Relaxed structures: P-3m1 Ti2O(01-11) on Fm-3m Cu(111)

4 cells of Ti2O(01-11) on 11 of Cu(111), with [1-101] along [2-31]; the film is strained by −0.7% and −4.9% in the plane and +1.6% along its normal. The learned potential PET-MAD placed the film on the substrate, for up to three pairs of terminations. DFT then relaxed up to 6 Å on each side of the interface, with the rest of the substrate held and the rest of the film rigid, and the same atoms of each slab alone.

The interface (66 Cu, 24 O and 48 Ti atoms), relaxed in r2SCAN+rVV10:
138
Lattice="-1.262 6.5574 0 -8.8338 -2.1858 0 0 0 38.4" pbc="T T F"
Cu -7.571 -1.462 7.127
Cu -8.833 0.724 7.127
Cu -6.309 0.724 7.127
Cu -3.785 0.724 7.127
Cu -1.261 0.724 7.127
Cu -7.571 2.909 7.127
Cu -5.047 2.909 7.127
Cu -2.523 2.909 7.127
Cu -6.309 5.095 7.127
Cu -3.785 5.095 7.127
Cu -1.261 5.095 7.127
Cu -8.834 -0.734 9.155
Cu -6.31 -0.734 9.155
Cu -3.786 -0.734 9.155
Cu -7.572 1.452 9.155
Cu -5.048 1.452 9.155
Cu -2.524 1.452 9.155
Cu -8.834 3.638 9.155
Cu -6.31 3.638 9.155
Cu -3.786 3.638 9.155
Cu -1.262 3.638 9.155
Cu -2.524 5.824 9.155
Cu -8.829 -2.184 11.188
Cu -7.567 0.002 11.188
Cu -5.043 0.002 11.188
Cu -2.519 0.002 11.188
Cu -8.829 2.188 11.188
Cu -6.305 2.188 11.188
Cu -3.781 2.188 11.188
Cu -1.257 2.188 11.188
Cu -7.567 4.374 11.188
Cu -5.043 4.374 11.188
Cu -2.519 4.374 11.188
Cu -7.579 -1.467 13.241
Cu -6.312 0.728 13.221
Cu -3.781 0.735 13.241
Cu -1.262 0.732 13.243
Cu -7.567 2.911 13.248
Cu -5.045 2.925 13.212
Cu -2.52 2.919 13.249
Cu -6.306 5.102 13.239
Cu -3.785 5.112 13.225
Cu -8.829 0.725 13.254
Cu -1.265 5.096 13.254
Cu -6.325 -0.732 15.243
Cu -5.069 1.494 15.228
Cu -8.849 -0.754 15.307
Cu -3.782 -0.721 15.298
Cu -7.551 1.444 15.31
Cu -2.522 1.451 15.312
Cu -8.818 3.598 15.294
Cu -6.281 3.647 15.291
Cu -1.242 3.607 15.317
Cu -3.803 3.674 15.253
Cu -2.545 5.827 15.289
Cu -5.108 0.109 17.214
Cu -3.851 2.243 17.235
Cu -2.532 4.316 17.276
Cu -7.538 4.417 17.27
Cu -1.252 6.435 17.319
Cu -7.614 -0.073 17.365
Cu -8.798 2.084 17.421
Cu -2.556 -0.028 17.473
Cu -1.28 2.067 17.496
Cu -6.362 2.254 17.462
Cu -5.073 4.439 17.496
Ti -4.975 -0.843 19.574
Ti -3.088 1.373 19.597
Ti -8.145 3.545 19.585
Ti -1.207 3.575 19.618
Ti -7.187 1.007 19.76
Ti -0.254 1.008 19.751
Ti -5.287 3.152 19.791
Ti -3.406 5.338 19.761
O -7.007 -1.02 19.969
O -5.107 1.131 19.973
O -3.22 3.342 19.981
O -1.333 5.56 19.979
O -8.859 -1.355 22.01
Ti -6.757 -1.212 21.95
O -6.968 0.827 22.007
Ti -4.864 0.969 21.954
O -5.077 3.011 22.011
Ti -2.971 3.158 21.963
O -3.182 5.201 22.012
Ti -1.079 5.348 21.96
Ti -7.161 2.848 22.15
Ti -5.265 5.034 22.15
Ti -9.05 0.664 22.153
Ti -2.108 0.663 22.151
Ti -8.599 -1.551 24.192
Ti -6.706 0.634 24.191
Ti -4.814 2.82 24.191
Ti -2.921 5.006 24.194
O -8.792 0.478 24.309
O -1.85 0.478 24.309
O -6.899 2.663 24.308
O -5.005 4.848 24.308
Ti -3.934 0.329 24.475
Ti -8.982 2.515 24.475
Ti -2.041 2.515 24.475
Ti -7.089 4.701 24.475
Ti -8.531 0.252 26.458
Ti -1.59 0.253 26.458
Ti -6.638 2.438 26.458
Ti -4.745 4.624 26.458
O -3.683 0.105 26.61
O -8.73 2.291 26.61
O -1.79 2.291 26.61
O -6.838 4.477 26.61
Ti -5.779 -0.044 26.761
Ti -3.886 2.142 26.761
Ti -8.934 4.328 26.761
Ti -1.993 4.328 26.761
Ti -3.431 -0.095 28.721
Ti -8.479 2.091 28.721
Ti -1.538 2.091 28.721
Ti -6.586 4.277 28.721
O -5.498 -0.256 28.871
O -3.605 1.93 28.871
O -8.653 4.116 28.871
O -1.712 4.116 28.871
Ti -7.58 -0.408 29.049
Ti -5.687 1.778 29.049
Ti -3.795 3.963 29.049
Ti -1.902 6.149 29.049
Ti -5.338 -0.372 30.953
Ti -3.445 1.814 30.953
Ti -8.492 3.999 30.953
Ti -1.552 3.999 30.953
Ti -7.538 1.46 31.217
Ti -0.598 1.46 31.217
Ti -5.645 3.645 31.217
Ti -3.752 5.831 31.217
O -7.409 -0.533 31.309
O -5.516 1.652 31.309
O -3.623 3.838 31.309
O -1.73 6.024 31.309

The strained slab of P-3m1 Ti2O(01-11) alone (24 O and 48 Ti atoms), relaxed in r2SCAN+rVV10:
72
Lattice="-1.262 6.5574 0 -8.8338 -2.1858 0 0 0 25.6" pbc="T T F"
O -6.98 -1.05 6.92
O -5.087 1.135 6.92
O -3.194 3.321 6.92
O -1.301 5.507 6.92
Ti -4.94 -0.872 7.019
Ti -3.047 1.314 7.019
Ti -8.095 3.5 7.019
Ti -1.154 3.5 7.019
Ti -7.128 0.948 7.337
Ti -0.187 0.948 7.337
Ti -5.235 3.134 7.337
Ti -3.342 5.319 7.337
Ti -6.781 -1.182 9.197
Ti -4.888 1.004 9.197
Ti -2.996 3.189 9.197
Ti -1.103 5.375 9.197
O -8.865 -1.339 9.408
O -6.972 0.846 9.408
O -5.079 3.032 9.408
O -3.186 5.218 9.408
Ti -9.068 0.697 9.549
Ti -2.127 0.697 9.549
Ti -7.175 2.883 9.549
Ti -5.282 5.069 9.549
Ti -8.587 -1.551 11.503
Ti -6.694 0.635 11.503
Ti -4.801 2.821 11.503
Ti -2.908 5.007 11.503
O -8.791 0.484 11.664
O -1.85 0.484 11.664
O -6.898 2.67 11.664
O -5.005 4.856 11.664
Ti -3.941 0.339 11.812
Ti -8.989 2.525 11.812
Ti -2.048 2.525 11.812
Ti -7.096 4.711 11.812
Ti -8.538 0.263 13.795
Ti -1.598 0.263 13.795
Ti -6.646 2.448 13.795
Ti -4.753 4.634 13.795
O -3.69 0.115 13.947
O -8.738 2.301 13.947
O -1.797 2.301 13.947
O -6.845 4.487 13.947
Ti -5.787 -0.034 14.098
Ti -3.894 2.152 14.098
Ti -8.942 4.338 14.098
Ti -2.001 4.338 14.098
Ti -3.439 -0.085 16.057
Ti -8.487 2.101 16.057
Ti -1.546 2.101 16.057
Ti -6.594 4.287 16.057
O -5.505 -0.246 16.208
O -3.612 1.94 16.208
O -8.66 4.126 16.208
O -1.72 4.126 16.208
Ti -7.588 -0.398 16.386
Ti -5.695 1.788 16.386
Ti -3.802 3.973 16.386
Ti -1.909 6.159 16.386
Ti -5.345 -0.362 18.29
Ti -3.452 1.824 18.29
Ti -8.5 4.009 18.29
Ti -1.559 4.009 18.29
O -7.416 -0.523 18.646
Ti -7.546 1.47 18.554
Ti -0.605 1.47 18.554
O -5.523 1.662 18.646
Ti -5.653 3.655 18.554
O -3.63 3.848 18.646
Ti -3.76 5.841 18.554
O -1.737 6.034 18.646
